Relaxed surfaces of ScC4Mo2Re2 (P-3m1)

Miller indices refer to the conventional cell with roughly a = 2.9 Å, c = 13.2 Å. A slab's termination, or an adsorbate's site, needn't be the most stable one. Unless it was free, the lattice is the bulk crystal's, which may come from another functional.

A (01-12) slab (20 C, 10 Mo, 10 Re and 5 Sc atoms), relaxed in r2SCAN:
45
Lattice="2.9394 0 0 0 14.1789 0 0 0 25.869" pbc="T T F"
Mo 0 10.905 7.634
C 1.47 12.328 7.652
C 1.47 4.487 7.865
Sc 0 14.043 7.928
Re 0 5.768 8.112
C 1.47 1.574 8.263
Mo 0 2.986 8.728
Re 0 8.341 8.8
C 1.47 9.835 8.874
Mo 1.47 11.892 9.832
C 0 5.213 10.062
C 0 13.372 10.109
Re 1.47 6.693 10.346
Sc 1.47 0.836 10.462
C 0 2.535 10.751
Re 1.47 9.312 10.984
Mo 1.47 4.026 11.231
C 0 10.832 11.22
Mo 0 12.859 12.219
C 1.47 6.067 12.362
C 1.47 0.17 12.603
Re 0 7.59 12.615
Sc 0 1.828 12.934
C 1.47 3.486 13.266
Re 0 10.246 13.254
C 1.47 11.769 13.507
Mo 0 4.976 13.65
C 0 7.003 14.649
Mo 1.47 13.809 14.638
Re 1.47 8.523 14.885
C 0 1.122 15.118
Sc 1.47 2.82 15.407
Re 1.47 11.142 15.523
C 0 4.463 15.76
C 0 12.622 15.807
Mo 1.47 5.943 16.037
C 1.47 8 16.995
Mo 0 0.671 17.141
Re 0 9.495 17.069
C 1.47 2.082 17.606
Re 0 12.067 17.757
Sc 0 3.792 17.941
C 1.47 13.348 18.004
C 1.47 5.508 18.217
Mo 0 6.93 18.235

A (01-11) slab (20 C, 10 Mo, 10 Re and 5 Sc atoms), relaxed in r2SCAN:
45
Lattice="2.9394 0 0 -1.4697 13.4759 0 0 0 27.203" pbc="T T F"
Mo 1.47 10.29 7.547
C 0 11.677 7.788
Re 1.47 7.639 8.324
Sc 1.47 13.324 8.35
C 0 9.068 8.644
C 1.47 1.451 8.949
C 1.47 4.315 9.026
Re 0 5.618 9.421
Mo 0 2.775 9.636
Mo 0 10.909 9.889
C 1.47 12.314 10.401
Re 0 8.186 10.565
Sc 1.47 0.386 11.016
C 1.47 9.633 11.089
C 0 4.798 11.329
C 0 2.024 11.57
Re 1.47 6.207 11.82
Mo 1.47 3.427 12.268
Mo 1.47 11.449 12.408
Re 1.47 8.691 12.987
C 0 12.855 13.019
C 0 10.151 13.502
Sc 0 0.962 13.602
C 1.47 5.248 13.701
C 1.47 2.545 14.184
Re 0 6.709 14.216
Mo 0 3.95 14.795
Mo 0 11.972 14.935
Re 0 9.192 15.383
C 1.47 13.376 15.633
C 1.47 10.602 15.874
C 0 5.767 16.114
Sc 1.47 1.537 16.187
Re 1.47 7.213 16.638
C 0 3.085 16.802
Mo 1.47 4.49 17.314
Mo 1.47 12.624 17.567
Re 1.47 9.781 17.782
C 0 11.084 18.177
C 1.47 0.472 18.254
C 1.47 6.332 18.559
Sc 0 2.076 18.853
Re 0 7.761 18.879
C 1.47 3.722 19.415
Mo 0 5.109 19.656

A (01-14) slab (24 C, 12 Mo, 12 Re and 6 Sc atoms), relaxed in r2SCAN:
54
Lattice="2.9394 0 0 0 16.6974 0 0 0 25.6198" pbc="T T F"
C 1.47 1.746 7.347
Sc 0 16.521 7.521
Mo 0 3.153 7.57
C 1.47 14.756 7.736
C 0 11.16 7.838
C 0 5.61 8.014
Re 1.47 7.093 8.004
Re 1.47 9.806 8.03
Mo 0 13.322 8.063
C 0 3.202 9.517
Mo 1.47 4.806 9.522
Sc 1.47 1.459 9.674
C 1.47 12.793 9.681
C 0 16.489 9.765
Re 0 8.559 9.95
Re 0 11.248 9.933
Mo 1.47 14.975 9.925
C 1.47 7.016 10.032
C 1.47 4.783 11.619
Mo 0 6.314 11.611
C 0 14.357 11.584
Sc 0 3.094 11.765
Re 1.47 12.842 11.797
C 1.47 1.409 11.881
Re 1.47 10.07 11.917
Mo 0 16.581 11.945
C 0 8.53 12.079
C 1.47 15.929 13.541
C 0 6.353 13.739
Mo 1.47 7.878 13.674
Re 0 14.389 13.703
Re 0 11.617 13.823
Sc 1.47 4.668 13.855
Mo 1.47 1.448 14.009
C 0 2.979 14.001
C 1.47 10.102 14.036
C 0 0.746 15.588
Mo 0 9.484 15.695
Re 1.47 13.212 15.687
Re 1.47 15.901 15.67
Sc 0 6.303 15.946
C 1.47 7.97 15.855
C 0 11.666 15.939
Mo 0 2.956 16.097
C 1.47 4.559 16.103
Re 0 0.669 17.615
C 1.47 2.152 17.606
Mo 1.47 11.137 17.557
Re 0 14.654 17.589
C 1.47 13.3 17.782
C 0 9.703 17.884
Mo 1.47 4.609 18.05
Sc 1.47 7.938 18.098
C 0 6.016 18.273

A (01-13) slab (20 C, 10 Mo, 10 Re and 5 Sc atoms), relaxed in r2SCAN:
45
Lattice="2.9394 0 0 -1.4697 15.2788 0 0 0 25.5386" pbc="T T F"
C 0 8.599 7.736
Re 1.47 7.201 7.76
C 1.47 12.133 8.092
Sc 0 13.889 8.128
C 0 0.52 8.207
Mo 0 10.691 8.253
Mo 1.47 1.877 8.619
C 1.47 4.061 9.312
Re 0 5.61 9.417
Re 0 8.344 9.787
C 1.47 9.914 9.769
Mo 1.47 12.032 10.32
C 0 13.541 10.361
Sc 1.47 15.199 10.487
C 1.47 1.636 10.561
Mo 0 3.218 10.773
C 0 5.337 11.505
Re 1.47 6.876 11.551
Re 1.47 9.651 11.872
C 0 11.19 11.877
Mo 0 13.338 12.52
C 1.47 14.862 12.672
Sc 1.47 1.272 12.769
C 0 2.962 12.867
Mo 1.47 4.486 13.019
C 1.47 6.633 13.662
Re 0 8.172 13.667
Re 0 10.947 13.987
C 1.47 12.486 14.033
Mo 1.47 14.606 14.765
C 1.47 0.909 14.978
Sc 0 2.625 15.052
C 1.47 4.283 15.178
Mo 0 5.792 15.219
C 0 7.91 15.769
Re 1.47 9.48 15.752
Re 1.47 12.214 16.122
C 0 13.763 16.227
Mo 1.47 0.667 16.92
C 0 2.024 17.331
Mo 1.47 7.132 17.286
Sc 1.47 3.935 17.41
C 0 5.69 17.446
C 1.47 9.225 17.803
Re 0 10.622 17.779
